Relaxed structures: Pnma GdScO3(001) on Pnma LaScO3(100)

1 cell of GdScO3(001) on 1 of LaScO3(100), with [100] along [001]; the film is strained by +2.2% and −1.2% in the plane and −0.3% along its normal. The learned potential PET-MAD placed the film on the substrate, for up to three pairs of terminations. DFT then relaxed up to 6 Å on each side of the interface, with the rest of the substrate held and the rest of the film rigid, and the same atoms of each slab alone.

The interface (14 Gd, 14 La, 84 O and 28 Sc atoms), relaxed in r2SCAN+rVV10:
140
Lattice="5.6724 0 0 0 8.0829 0 0 0 51.2" pbc="T T F"
O 3.719 0.116 6.655
O 3.719 3.926 6.652
O 0.506 2.023 7.286
La 2.951 6.065 7.371
Sc 5.505 0.099 7.592
Sc 5.503 3.946 7.591
La 2.805 2.026 7.683
O 5.271 6.064 7.671
O 1.635 4.442 8.688
O 1.635 7.681 8.689
O 4.559 0.4 9.306
O 4.556 3.637 9.305
La 0.1 6.063 10.132
O 2.276 2.022 10.205
Sc 2.808 0.011 10.395
Sc 2.808 4.032 10.396
O 3.377 6.063 10.526
La 5.62 2.022 10.707
O 1.157 4.469 11.592
O 1.157 7.655 11.592
O 3.993 0.427 12.124
O 3.993 3.614 12.124
O 0.564 2.021 13.117
La 2.774 6.062 13.051
Sc 0 0 13.305
Sc 0 4.041 13.305
O 5.108 6.062 13.493
La 2.898 2.021 13.559
O 1.679 4.469 14.485
O 1.679 7.655 14.485
O 4.516 0.427 15.018
O 4.516 3.614 15.018
La 0.062 6.062 15.944
O 2.272 2.021 16.01
Sc 2.836 0 16.198
Sc 2.836 4.041 16.198
O 3.4 6.062 16.386
La 5.61 2.021 16.452
O 1.157 4.469 17.378
O 1.157 7.655 17.378
O 3.993 0.427 17.911
O 3.993 3.614 17.911
La 2.774 6.062 18.837
O 0.564 2.021 18.903
Sc 0 0 19.091
Sc 0 4.041 19.091
La 2.898 2.021 19.345
O 5.108 6.062 19.279
O 1.679 4.469 20.271
O 1.679 7.655 20.271
O 4.534 0.414 20.794
O 4.534 3.628 20.794
O 2.343 2.021 21.749
Sc 2.844 0.003 21.939
Sc 2.844 4.038 21.939
La 0.07 6.062 21.857
La 5.613 2.021 22.189
O 3.302 6.062 22.177
O 1.167 4.123 23.139
O 1.167 8.002 23.139
O 4.002 0.44 23.66
O 4.002 3.602 23.66
O 5.317 6.062 24.345
La 2.96 6.061 24.66
La 2.663 2.02 24.778
Sc 5.655 4.103 24.863
Sc 5.655 8.021 24.863
O 0.222 2.021 25.277
O 1.699 4.537 25.963
O 1.7 7.588 25.962
O 4.603 4.446 26.594
O 4.605 7.68 26.595
O 3.11 2.021 27.013
Gd 0.313 6.062 27.474
Gd 5.345 2.019 27.647
Sc 2.847 4.077 27.637
Sc 2.848 8.046 27.637
O 2.539 6.062 28.276
O 1.119 0.556 28.658
O 1.118 3.485 28.658
O 3.955 0.534 29.276
O 3.953 3.509 29.277
O 5.39 6.062 29.619
Gd 2.491 2.021 30.183
Sc 5.672 0.011 30.31
Sc 5.671 4.03 30.309
Gd 3.192 6.061 30.463
O 0.285 2.021 30.992
O 1.706 4.587 31.392
O 1.706 7.536 31.392
O 4.539 4.635 31.947
O 4.539 7.489 31.947
O 3.139 2.021 32.331
Gd 0.357 6.062 32.894
Sc 2.848 0 33.03
Sc 2.848 4.04 33.029
Gd 5.339 2.02 33.167
O 2.558 6.062 33.728
O 1.159 0.594 34.113
O 1.158 3.447 34.113
O 3.995 0.595 34.664
O 3.994 3.447 34.664
O 5.394 6.062 35.049
Gd 2.504 2.02 35.611
Sc 0.012 0.001 35.747
Sc 0.012 4.039 35.748
Gd 3.194 6.061 35.884
O 0.302 2.02 36.445
O 1.702 4.635 36.83
O 1.704 7.489 36.83
O 4.539 4.635 37.382
O 4.539 7.489 37.381
O 3.139 2.021 37.766
Gd 0.357 6.062 38.328
Sc 2.848 0 38.465
Sc 2.848 4.04 38.464
Gd 5.339 2.02 38.602
O 2.558 6.062 39.162
O 1.159 0.594 39.548
O 1.158 3.447 39.547
O 3.992 0.612 40.082
O 3.991 3.433 40.083
O 5.373 6.062 40.45
Gd 2.494 2.022 41.018
Sc 5.662 4.06 41.161
Sc 5.661 8.061 41.16
Gd 3.211 6.058 41.335
O 0.354 2.021 41.845
O 1.765 4.52 42.116
O 1.76 7.591 42.118
O 4.492 4.619 42.767
O 4.488 7.502 42.764
O 3.225 2.02 43.579
Gd 0.297 6.064 43.817
Sc 2.651 8.031 43.847
Gd 5.509 2.023 43.921
Sc 2.652 4.092 43.853
O 2.541 6.062 44.346
O 0.789 0.187 44.619
O 0.793 3.85 44.624

The strained slab of Pnma GdScO3(001) alone (14 Gd, 42 O and 14 Sc atoms), relaxed in r2SCAN+rVV10:
70
Lattice="5.6724 0 0 0 8.0829 0 0 0 32" pbc="T T F"
O 4.876 4.227 7.072
O 4.876 7.901 7.072
O 3.117 2.022 7.408
Gd 0.191 6.064 7.792
Sc 3.031 0.046 7.873
Gd 5.391 2.023 7.877
Sc 3.031 3.998 7.874
O 2.507 6.064 8.159
O 1.203 0.54 8.944
O 1.204 3.504 8.945
O 3.929 0.45 9.605
O 3.93 3.593 9.604
O 5.381 6.064 9.899
Gd 2.491 2.022 10.401
Sc 0.034 0.02 10.574
Sc 0.034 4.025 10.574
Gd 3.193 6.064 10.681
O 0.289 2.022 11.238
O 1.708 4.62 11.652
O 1.708 7.509 11.652
O 4.538 4.637 12.2
O 4.538 7.491 12.199
O 3.139 2.023 12.584
Gd 0.356 6.064 13.147
Sc 2.848 0.002 13.283
Sc 2.848 4.043 13.282
Gd 5.339 2.023 13.42
O 2.558 6.064 13.98
O 1.158 0.596 14.366
O 1.157 3.45 14.365
O 3.995 0.597 14.916
O 3.994 3.449 14.917
O 5.394 6.064 15.302
Gd 2.503 2.023 15.863
Sc 0.012 0.003 16
Sc 0.012 4.041 16
Gd 3.193 6.064 16.137
O 0.302 2.023 16.698
O 1.701 4.637 17.083
O 1.703 7.491 17.083
O 4.538 4.637 17.634
O 4.538 7.491 17.634
O 3.139 2.023 18.019
Gd 0.356 6.064 18.581
Sc 2.848 0.002 18.717
Sc 2.848 4.043 18.717
Gd 5.339 2.023 18.854
O 2.558 6.064 19.415
O 1.158 0.596 19.8
O 1.157 3.45 19.8
O 3.991 0.614 20.335
O 3.99 3.435 20.335
O 5.372 6.064 20.703
Gd 2.493 2.025 21.271
Sc 5.662 4.063 21.414
Sc 5.66 8.063 21.413
Gd 3.211 6.061 21.588
O 0.354 2.023 22.098
O 1.765 4.522 22.369
O 1.76 7.594 22.37
O 4.492 4.621 23.02
O 4.487 7.504 23.017
O 3.224 2.022 23.832
Sc 2.651 4.094 24.105
Gd 0.297 6.067 24.07
Sc 2.65 8.034 24.1
Gd 5.509 2.025 24.173
O 2.54 6.064 24.599
O 0.788 0.189 24.872
O 0.793 3.853 24.877
